Relaxed structures from a DFT study of 1,2,4-triazole adsorbed on 4H-SiC(0001), with one OH on each top Si atom

They can include metastable forms and reference structures, such as a clean host or a free molecule. Learned potentials proposed many of the starting structures, and made any amorphous part.

A slab (C50H27N3O12Si48), relaxed in r2SCAN+rVV10 with the first 36 atoms held:
140
Lattice="10.6518 0 0 -5.3259 9.2248 0 0 0 32" pbc="T T F"
H 0 0 5
H 5.326 0 5
H 2.663 1.538 5
H 7.989 1.538 5
H 0 3.075 5
H 5.326 3.075 5
H -2.663 4.613 5
H 2.663 4.613 5
H 0 6.15 5
H 5.326 6.15 5
H -2.663 7.688 5
H 2.663 7.688 5
C 0 0 6.098
C 5.326 0 6.098
C 2.663 1.537 6.098
C 7.989 1.537 6.098
C 0 3.075 6.098
C 5.326 3.075 6.098
C -2.663 4.612 6.098
C 2.663 4.612 6.098
C 0 6.15 6.098
C 5.326 6.15 6.098
C -2.663 7.687 6.098
C 2.663 7.687 6.098
Si 3.551 0 6.729
Si 8.877 0 6.729
Si 0.888 1.537 6.729
Si 6.213 1.537 6.729
Si -1.775 3.075 6.729
Si 3.551 3.075 6.729
Si 0.888 4.612 6.729
Si 6.213 4.612 6.729
Si -1.775 6.15 6.729
Si 3.551 6.15 6.729
Si -4.438 7.687 6.729
Si 0.888 7.687 6.729
C 3.551 0.001 8.615
C 8.876 0.001 8.617
C 0.887 1.537 8.618
C 6.215 1.536 8.617
C -1.775 3.076 8.617
C 3.551 3.076 8.616
C 0.887 4.611 8.618
C 6.215 4.612 8.617
C -1.775 6.151 8.617
C 3.551 6.151 8.615
C -4.439 7.688 8.617
C 0.888 7.684 8.617
Si -0.001 0 9.248
Si 2.663 1.539 9.244
Si 7.99 1.539 9.248
Si -0.001 3.074 9.249
Si 5.327 3.074 9.244
Si -2.662 4.614 9.248
Si 2.663 4.614 9.245
Si -0.001 6.146 9.248
Si 5.326 6.149 9.245
Si -2.663 7.69 9.245
Si 2.663 7.688 9.245
Si 0 9.223 9.244
C 10.65 -0.001 11.133
C 2.664 1.541 11.125
C 7.991 1.542 11.133
C -0.001 3.072 11.134
C 5.327 3.071 11.126
C -2.661 4.616 11.133
C 2.664 4.618 11.126
C -0.002 6.143 11.134
C 5.326 6.147 11.127
C -2.663 7.693 11.127
C 2.663 7.689 11.127
C 0 9.219 11.124
Si 1.775 0.008 11.763
Si 7.101 0.003 11.758
Si -0.886 1.536 11.777
Si 4.439 1.531 11.758
Si 1.777 3.081 11.761
Si 7.1 3.081 11.764
Si -0.888 4.603 11.778
Si 4.439 4.607 11.759
Si -3.55 6.158 11.759
Si 1.775 6.154 11.765
Si -0.888 7.681 11.762
Si 4.438 7.683 11.764
C 7.104 0.009 13.642
C 4.446 1.522 13.646
C 1.785 3.091 13.642
C 4.446 4.599 13.649
C -3.545 6.17 13.649
C 1.78 0.019 13.654
C -0.882 1.528 13.678
C 7.104 3.09 13.658
C -0.885 4.593 13.683
C 1.779 6.163 13.657
C -0.884 7.672 13.654
C 4.443 7.675 13.656
Si 7.993 1.546 14.261
Si 2.679 1.56 14.256
Si 0.027 3.056 14.303
Si 5.334 3.057 14.264
Si -2.662 4.631 14.26
Si 2.678 4.628 14.259
Si 0.012 6.136 14.271
Si 5.336 6.135 14.253
Si -2.652 7.711 14.259
Si 2.673 7.704 14.264
Si -5.313 9.21 14.274
Si 0.013 9.207 14.254
O 2.783 1.642 15.905
O 8.031 1.571 15.902
O 0.283 3.029 15.913
O 5.407 2.977 15.916
O 2.814 4.706 15.906
O -2.668 4.762 15.926
O 0.121 6.099 15.921
O 5.454 6.056 15.905
O -2.56 7.783 15.911
O 2.781 7.772 15.91
O -5.189 9.133 15.919
O 0.117 9.149 15.905
H 7.202 5.28 16.202
H 7.162 1.736 16.298
H 1.99 2.065 16.28
H 4.585 2.619 16.292
H 1.997 4.99 16.343
H 4.659 5.683 16.319
H 1.975 8.104 16.333
H -3.349 8.187 16.308
H -0.688 8.805 16.323
H -0.693 5.821 16.361
H 4.645 8.849 16.354
H -0.33 2.821 16.669
H 8.006 3.73 17.44
N -1.093 2.667 18.215
N 8.324 3.201 18.255
C -1.027 1.986 19.349
C 7.708 2.82 19.381
H -0.146 1.432 19.629
H 6.704 3.12 19.636
N 8.506 2.051 20.105

A slab (C50H27N3O12Si48), relaxed in r2SCAN+rVV10 with the first 36 atoms held:
140
Lattice="10.6518 0 0 -5.3259 9.2248 0 0 0 32" pbc="T T F"
H 0 0 5
H 5.326 0 5
H 2.663 1.538 5
H 7.989 1.538 5
H 0 3.075 5
H 5.326 3.075 5
H -2.663 4.613 5
H 2.663 4.613 5
H 0 6.15 5
H 5.326 6.15 5
H -2.663 7.688 5
H 2.663 7.688 5
C 0 0 6.098
C 5.326 0 6.098
C 2.663 1.537 6.098
C 7.989 1.537 6.098
C 0 3.075 6.098
C 5.326 3.075 6.098
C -2.663 4.612 6.098
C 2.663 4.612 6.098
C 0 6.15 6.098
C 5.326 6.15 6.098
C -2.663 7.687 6.098
C 2.663 7.687 6.098
Si 3.551 0 6.729
Si 8.877 0 6.729
Si 0.888 1.537 6.729
Si 6.213 1.537 6.729
Si -1.775 3.075 6.729
Si 3.551 3.075 6.729
Si 0.888 4.612 6.729
Si 6.213 4.612 6.729
Si -1.775 6.15 6.729
Si 3.551 6.15 6.729
Si -4.438 7.687 6.729
Si 0.888 7.687 6.729
C 3.551 0 8.617
C 8.876 0.002 8.617
C 0.888 1.536 8.616
C 6.214 1.536 8.618
C -1.776 3.076 8.618
C 3.552 3.076 8.617
C 0.888 4.612 8.615
C 6.213 4.611 8.618
C -1.776 6.149 8.618
C 3.551 6.152 8.617
C -4.438 7.686 8.616
C 0.888 7.686 8.617
Si 2.663 1.539 9.244
Si 7.988 1.54 9.249
Si 0 3.074 9.244
Si 5.328 3.073 9.248
Si 2.663 4.615 9.243
Si 7.988 4.612 9.249
Si 0 6.148 9.245
Si 5.326 6.149 9.245
Si -2.662 7.688 9.246
Si 2.663 7.691 9.247
Si -5.326 9.223 9.245
Si 0.001 9.223 9.247
C 2.663 1.542 11.126
C 7.988 1.544 11.134
C 0.001 3.071 11.125
C 5.328 3.07 11.134
C -2.665 4.614 11.136
C 2.663 4.618 11.124
C 0 6.146 11.128
C 5.326 6.147 11.127
C -2.662 7.691 11.129
C 2.662 7.694 11.13
C 0.002 9.219 11.131
C 5.326 9.22 11.126
Si 1.775 0.006 11.759
Si 7.103 0.009 11.773
Si 4.438 1.529 11.761
Si 9.765 1.532 11.761
Si 1.776 3.082 11.758
Si 7.101 3.078 11.781
Si -0.886 4.605 11.762
Si 4.437 4.609 11.758
Si -3.551 6.156 11.765
Si 1.775 6.158 11.761
Si -0.887 7.681 11.765
Si 4.438 7.682 11.763
C 1.78 0.015 13.649
C 9.772 1.522 13.643
C 1.784 3.093 13.649
C 4.441 4.602 13.644
C 1.78 6.169 13.65
C 7.108 0.021 13.668
C 4.441 1.517 13.65
C 7.102 3.09 13.693
C -0.88 4.593 13.652
C -3.547 6.167 13.658
C -0.883 7.669 13.658
C 4.442 7.673 13.656
Si 2.671 1.555 14.252
Si 8.011 1.554 14.302
Si 0.015 3.052 14.258
Si 5.317 3.059 14.261
Si -2.646 4.637 14.268
Si 2.673 4.636 14.258
Si 0.013 6.128 14.263
Si 5.335 6.132 14.26
Si -2.653 7.708 14.264
Si 2.673 7.707 14.267
Si -5.314 9.21 14.258
Si 0.012 9.205 14.269
O 2.769 1.627 15.905
O 8.254 1.566 15.917
O 0.122 2.971 15.906
O 5.262 2.985 15.913
O -2.519 4.745 15.914
O 2.763 4.72 15.909
O 0.126 6.047 15.911
O 5.415 6.04 15.914
O -2.572 7.779 15.915
O 2.775 7.762 15.917
O -5.187 9.13 15.905
O 0.11 9.132 15.916
H 4.475 2.494 16.217
H 1.975 2.012 16.31
H -0.662 2.544 16.293
H 1.961 5.101 16.301
H 7.414 5.246 16.325
H -0.656 5.646 16.323
H 4.564 5.76 16.292
H 1.982 8.136 16.332
H -3.36 8.19 16.306
H -0.68 8.755 16.334
H 4.642 8.845 16.331
H 7.681 1.91 16.647
H 5.845 3.775 17.427
N 7.349 2.686 18.237
N 6.482 3.716 18.225
C 8.07 2.926 19.323
C 6.715 4.516 19.273
H 6.146 5.41 19.473
H 8.869 2.271 19.631
N 7.716 4.043 19.998

A slab (C50H27N3O12Si48), relaxed in r2SCAN+rVV10 with the first 36 atoms held:
140
Lattice="10.6518 0 0 -5.3259 9.2248 0 0 0 32" pbc="T T F"
H 0 0 5
H 5.326 0 5
H 2.663 1.538 5
H 7.989 1.538 5
H 0 3.075 5
H 5.326 3.075 5
H -2.663 4.613 5
H 2.663 4.613 5
H 0 6.15 5
H 5.326 6.15 5
H -2.663 7.688 5
H 2.663 7.688 5
C 0 0 6.098
C 5.326 0 6.098
C 2.663 1.537 6.098
C 7.989 1.537 6.098
C 0 3.075 6.098
C 5.326 3.075 6.098
C -2.663 4.612 6.098
C 2.663 4.612 6.098
C 0 6.15 6.098
C 5.326 6.15 6.098
C -2.663 7.687 6.098
C 2.663 7.687 6.098
Si 3.551 0 6.729
Si 8.877 0 6.729
Si 0.888 1.537 6.729
Si 6.213 1.537 6.729
Si -1.775 3.075 6.729
Si 3.551 3.075 6.729
Si 0.888 4.612 6.729
Si 6.213 4.612 6.729
Si -1.775 6.15 6.729
Si 3.551 6.15 6.729
Si -4.438 7.687 6.729
Si 0.888 7.687 6.729
C 3.551 0.001 8.617
C 8.877 0 8.615
C 0.887 1.537 8.617
C 6.213 1.535 8.617
C -1.775 3.076 8.617
C 3.551 3.076 8.615
C 0.888 4.611 8.617
C 6.215 4.611 8.617
C -1.775 6.151 8.617
C 3.551 6.151 8.616
C -4.437 7.686 8.617
C 0.887 7.685 8.617
Si 2.663 1.539 9.245
Si 7.989 1.538 9.245
Si -0.001 3.075 9.248
Si 5.326 3.073 9.244
Si -2.661 4.614 9.248
Si 2.663 4.613 9.245
Si -0.001 6.147 9.248
Si 5.327 6.148 9.245
Si -2.662 7.689 9.247
Si 2.663 7.689 9.245
Si -5.325 9.223 9.245
Si 0 9.222 9.247
C 2.663 1.542 11.129
C 7.99 1.539 11.127
C -0.001 3.073 11.134
C 5.326 3.069 11.125
C -2.661 4.617 11.132
C 2.664 4.615 11.126
C 0 6.145 11.132
C 5.327 6.145 11.127
C -2.662 7.691 11.131
C 2.664 7.692 11.127
C 0 9.219 11.131
C 5.327 9.22 11.127
Si 1.776 0.006 11.762
Si 7.101 0.005 11.764
Si 4.438 1.531 11.762
Si 9.764 1.531 11.763
Si 1.775 3.082 11.764
Si 7.101 3.078 11.759
Si -0.887 4.609 11.777
Si 4.439 4.605 11.76
Si -3.551 6.156 11.764
Si 1.777 6.155 11.761
Si -0.886 7.679 11.77
Si 4.439 7.681 11.76
C 7.105 3.085 13.642
C 1.785 6.165 13.644
C 4.445 7.671 13.649
C 1.781 0.017 13.654
C 7.106 0.015 13.659
C 4.442 1.521 13.653
C 9.77 1.52 13.654
C 1.78 3.093 13.658
C -0.883 4.602 13.681
C 4.446 4.595 13.652
C -3.547 6.167 13.654
C -0.882 7.67 13.665
Si 2.675 1.557 14.261
Si 8 1.556 14.259
Si 0.012 3.056 14.267
Si 5.34 3.055 14.257
Si -2.663 4.626 14.27
Si 2.677 4.634 14.26
Si 0.023 6.139 14.291
Si 5.337 6.131 14.261
Si -2.652 7.705 14.262
Si 2.677 7.703 14.258
Si -5.314 9.204 14.259
Si 0.01 9.208 14.269
O 2.772 1.636 15.913
O 8.097 1.648 15.913
O 0.092 2.938 15.921
O 5.44 2.981 15.908
O -2.648 4.652 15.91
O 2.763 4.719 15.911
O 0.27 6.123 15.91
O 5.428 6.06 15.912
O -2.567 7.798 15.913
O 2.805 7.786 15.907
O -5.224 9.118 15.912
O 0.101 9.154 15.919
H 1.974 2.021 16.308
H 7.307 2.066 16.294
H -0.718 2.525 16.266
H 4.645 2.602 16.314
H 7.197 5.03 16.294
H 1.989 5.184 16.276
H 4.634 5.678 16.318
H 1.987 8.086 16.331
H -3.377 8.178 16.29
H 4.637 8.706 16.297
H -0.71 8.812 16.328
H -0.413 6.101 16.621
N -1.181 5.78 18.226
H -0.174 3.89 18.271
C -1.036 4.496 18.499
H -2.905 7.015 18.568
C -2.444 6.045 18.651
N -2.158 4.032 19.063
N 7.57 5.013 19.17
H 8.272 3.098 19.363

A slab (C50H27N3O12Si48), relaxed in r2SCAN+rVV10 with the first 36 atoms held:
140
Lattice="10.6518 0 0 -5.3259 9.2248 0 0 0 32" pbc="T T F"
H 0 0 5
H 5.326 0 5
H 2.663 1.538 5
H 7.989 1.538 5
H 0 3.075 5
H 5.326 3.075 5
H -2.663 4.613 5
H 2.663 4.613 5
H 0 6.15 5
H 5.326 6.15 5
H -2.663 7.688 5
H 2.663 7.688 5
C 0 0 6.098
C 5.326 0 6.098
C 2.663 1.537 6.098
C 7.989 1.537 6.098
C 0 3.075 6.098
C 5.326 3.075 6.098
C -2.663 4.612 6.098
C 2.663 4.612 6.098
C 0 6.15 6.098
C 5.326 6.15 6.098
C -2.663 7.687 6.098
C 2.663 7.687 6.098
Si 3.551 0 6.729
Si 8.877 0 6.729
Si 0.888 1.537 6.729
Si 6.213 1.537 6.729
Si -1.775 3.075 6.729
Si 3.551 3.075 6.729
Si 0.888 4.612 6.729
Si 6.213 4.612 6.729
Si -1.775 6.15 6.729
Si 3.551 6.15 6.729
Si -4.438 7.687 6.729
Si 0.888 7.687 6.729
C 3.551 0.001 8.617
C 8.877 0.001 8.616
C 0.887 1.538 8.618
C 6.214 1.535 8.617
C -1.775 3.076 8.618
C 3.551 3.076 8.615
C 0.887 4.611 8.618
C 6.215 4.611 8.617
C -1.775 6.151 8.618
C 3.551 6.151 8.616
C -4.437 7.687 8.617
C 0.887 7.685 8.617
Si 0.001 -0.001 9.246
Si 2.663 1.539 9.245
Si 7.989 1.538 9.245
Si -0.001 3.075 9.249
Si 5.326 3.072 9.244
Si -2.661 4.614 9.248
Si 2.664 4.614 9.244
Si -0.001 6.147 9.249
Si 5.326 6.148 9.244
Si -2.662 7.69 9.247
Si 2.663 7.689 9.244
Si 0 9.222 9.247
C 2.663 1.542 11.128
C 7.989 1.54 11.127
C -0.002 3.074 11.136
C 5.326 3.069 11.125
C -2.661 4.617 11.134
C 2.664 4.616 11.125
C -0.001 6.144 11.134
C 5.326 6.146 11.126
C -2.661 7.693 11.131
C 2.663 7.692 11.126
C -5.325 9.222 11.129
C -0.001 9.218 11.13
Si 1.776 0.007 11.765
Si 7.101 0.005 11.763
Si 4.438 1.53 11.761
Si 9.764 1.532 11.765
Si 1.777 3.082 11.763
Si 7.1 3.079 11.758
Si -0.887 4.609 11.781
Si 4.439 4.605 11.758
Si -3.551 6.158 11.761
Si 1.777 6.155 11.761
Si -0.886 7.678 11.773
Si 4.438 7.682 11.759
C 4.442 1.519 13.65
C 7.104 3.086 13.644
C 4.447 4.594 13.649
C 1.783 6.165 13.643
C 4.444 7.672 13.649
C 1.78 0.018 13.659
C 7.105 0.015 13.656
C 9.768 1.521 13.659
C 1.782 3.094 13.652
C -0.886 4.598 13.693
C -3.548 6.17 13.65
C -0.881 7.666 13.668
Si 2.676 1.559 14.263
Si 7.998 1.555 14.26
Si 0.016 3.051 14.269
Si 5.336 3.052 14.258
Si -2.671 4.628 14.261
Si 2.678 4.635 14.258
Si 0.023 6.134 14.302
Si 5.334 6.133 14.252
Si -2.651 7.707 14.269
Si 2.675 7.702 14.257
Si 0.01 9.206 14.267
Si 5.336 9.204 14.264
O 2.788 1.641 15.911
O 8.078 1.647 15.914
O 0.14 2.946 15.916
O 5.426 2.967 15.909
O 2.785 4.717 15.906
O 7.925 4.701 15.913
O 0.268 6.123 15.916
O 5.432 6.06 15.905
O -2.553 7.78 15.916
O 2.803 7.782 15.905
O -5.234 9.133 15.915
O 0.111 9.151 15.917
H 7.137 5.191 16.217
H 7.228 1.929 16.292
H 2.006 2.043 16.322
H -0.578 2.442 16.325
H 4.623 2.586 16.301
H 2.001 5.144 16.292
H 4.637 5.675 16.31
H 1.979 8.066 16.33
H -3.343 8.156 16.334
H 4.629 8.724 16.306
H -0.682 8.776 16.331
H -0.305 5.79 16.651
H -2.14 3.936 17.435
N -1.517 4.016 18.242
N -0.65 5.046 18.241
C -1.318 3.259 19.328
C 0.037 4.849 19.357
H 8.756 2.375 19.547
H 0.828 5.515 19.663
N -0.338 3.759 20.064
